Relaxed structures: P2/c GdTaO4(001) on P63mc ZnO(11-20)

1 cell of GdTaO4(001) on 1 of ZnO(11-20), with [100] along [0001]; the film is strained by +2.5% and +1.2% in the plane and −1.0% along its normal. The learned potential PET-MAD placed the film on the substrate, for up to three pairs of terminations. DFT then relaxed up to 6 Å on each side of the interface, with the rest of the substrate held and the rest of the film rigid, and the same atoms of each slab alone.

The interface (7 Gd, 56 O, 7 Ta and 28 Zn atoms), relaxed in r2SCAN+rVV10:
98
Lattice="5.2019 0 0 0 5.5981 0 0 0 53.76" pbc="T T F"
O 3.242 0.98 6.967
O 0.642 4.628 6.97
Zn 5.065 0.711 7.213
Zn 2.465 4.895 7.215
Zn 2.601 1.911 8.538
Zn 0 3.692 8.536
O 0.631 1.843 8.589
O 3.232 3.761 8.588
O 3.218 0.95 10.185
Zn 5.193 0.916 10.219
O 0.618 4.651 10.186
Zn 2.592 4.683 10.22
O 0.627 1.866 11.808
Zn 2.603 1.866 11.808
Zn 0.002 3.732 11.808
O 3.228 3.732 11.808
Zn 0.002 0.933 13.424
O 3.228 0.933 13.424
O 0.627 4.665 13.424
Zn 2.603 4.665 13.424
O 0.627 1.866 15.04
Zn 2.603 1.866 15.04
Zn 0.002 3.732 15.04
O 3.228 3.732 15.04
Zn 0.002 0.933 16.656
O 3.228 0.933 16.656
O 0.627 4.665 16.656
Zn 2.603 4.665 16.656
O 0.627 1.866 18.272
Zn 2.603 1.866 18.272
Zn 0.002 3.732 18.272
O 3.228 3.732 18.272
Zn 0.002 0.933 19.888
O 3.228 0.933 19.888
O 0.627 4.665 19.888
Zn 2.603 4.665 19.888
O 0.627 1.866 21.504
Zn 2.603 1.866 21.504
Zn 0.002 3.732 21.504
O 3.228 3.732 21.504
Zn 0.004 0.922 23.112
O 3.235 0.924 23.096
O 0.637 4.66 23.11
Zn 2.612 4.66 23.134
O 0.624 1.848 24.729
Zn 2.594 1.88 24.683
Zn 0.006 3.708 24.703
O 3.236 3.742 24.764
O 3.227 0.944 26.267
Zn 5.19 0.89 26.345
O 0.675 4.639 26.304
Zn 2.653 4.678 26.419
Zn 2.549 1.923 27.838
Zn 0.037 3.677 27.837
O 0.6 1.741 27.977
O 3.299 3.741 28.066
O 3.257 0.648 29.135
O 1.065 3.894 29.459
Ta 2.659 4.699 30.034
Gd 5.188 1.683 30.214
O 3.828 3.431 30.799
O 1.375 5.563 31.332
O 3.796 0.412 31.585
O 1.22 2.515 31.95
Ta 2.399 1.24 32.73
Gd 4.992 4.302 32.703
O 3.606 2.489 33.461
O 1.059 0.548 34.006
O 3.423 5.428 34.083
O 0.883 3.502 34.569
Gd 4.689 1.698 35.345
Ta 2.091 4.703 35.344
O 3.293 3.498 36.121
O 3.103 0.575 36.645
O 0.764 5.391 36.663
O 0.571 2.468 37.186
Ta 1.773 1.264 37.963
Gd 4.377 4.269 37.962
O 2.98 2.467 38.738
O 0.448 0.577 39.281
O 2.79 5.392 39.264
O 0.256 3.502 39.804
Gd 4.063 1.698 40.58
Ta 1.465 4.703 40.58
O 2.667 3.498 41.356
O 0.125 5.444 41.819
O 2.501 0.539 41.921
O 5.184 2.532 42.383
Ta 1.139 1.293 43.168
Gd 3.765 4.327 43.19
O 2.355 2.514 43.961
O 4.965 0.503 44.271
O 2.254 5.524 44.673
O 4.783 3.414 45.055
Gd 3.567 1.692 45.698
Ta 0.934 4.554 45.786
O 2.054 3.344 46.613
O 0.071 0.164 46.853

The strained slab of P2/c GdTaO4(001) alone (7 Gd, 28 O and 7 Ta atoms), relaxed in r2SCAN+rVV10:
42
Lattice="5.2019 0 0 0 5.5981 0 0 0 32" pbc="T T F"
O 3.447 0.196 7.069
O 1.473 3.404 7.322
Gd 5.173 1.703 8.181
Ta 2.608 4.593 8.154
O 3.948 3.423 8.857
O 1.273 5.54 9.273
O 3.748 0.497 9.653
O 1.177 2.516 9.97
Ta 2.381 1.287 10.774
Gd 4.967 4.337 10.751
O 3.527 2.541 11.548
O 1.026 0.545 12.023
O 3.397 5.455 12.132
O 0.857 3.513 12.607
Gd 4.663 1.709 13.383
Ta 2.066 4.713 13.383
O 3.267 3.508 14.159
O 3.077 0.585 14.683
O 0.739 5.401 14.702
O 0.546 2.478 15.224
Ta 1.748 1.274 16.001
Gd 4.351 4.279 16
O 2.954 2.477 16.776
O 0.422 0.587 17.319
O 2.764 5.402 17.302
O 0.231 3.513 17.842
Gd 4.037 1.709 18.618
Ta 1.44 4.713 18.618
O 2.641 3.508 19.395
O 0.099 5.454 19.857
O 2.475 0.55 19.959
O 5.159 2.543 20.421
Ta 1.114 1.303 21.206
Gd 3.739 4.337 21.228
O 2.33 2.524 21.999
O 4.939 0.514 22.309
O 2.228 5.535 22.711
O 4.757 3.424 23.093
Gd 3.542 1.702 23.736
Ta 0.908 4.564 23.824
O 2.028 3.354 24.651
O 0.046 0.174 24.892
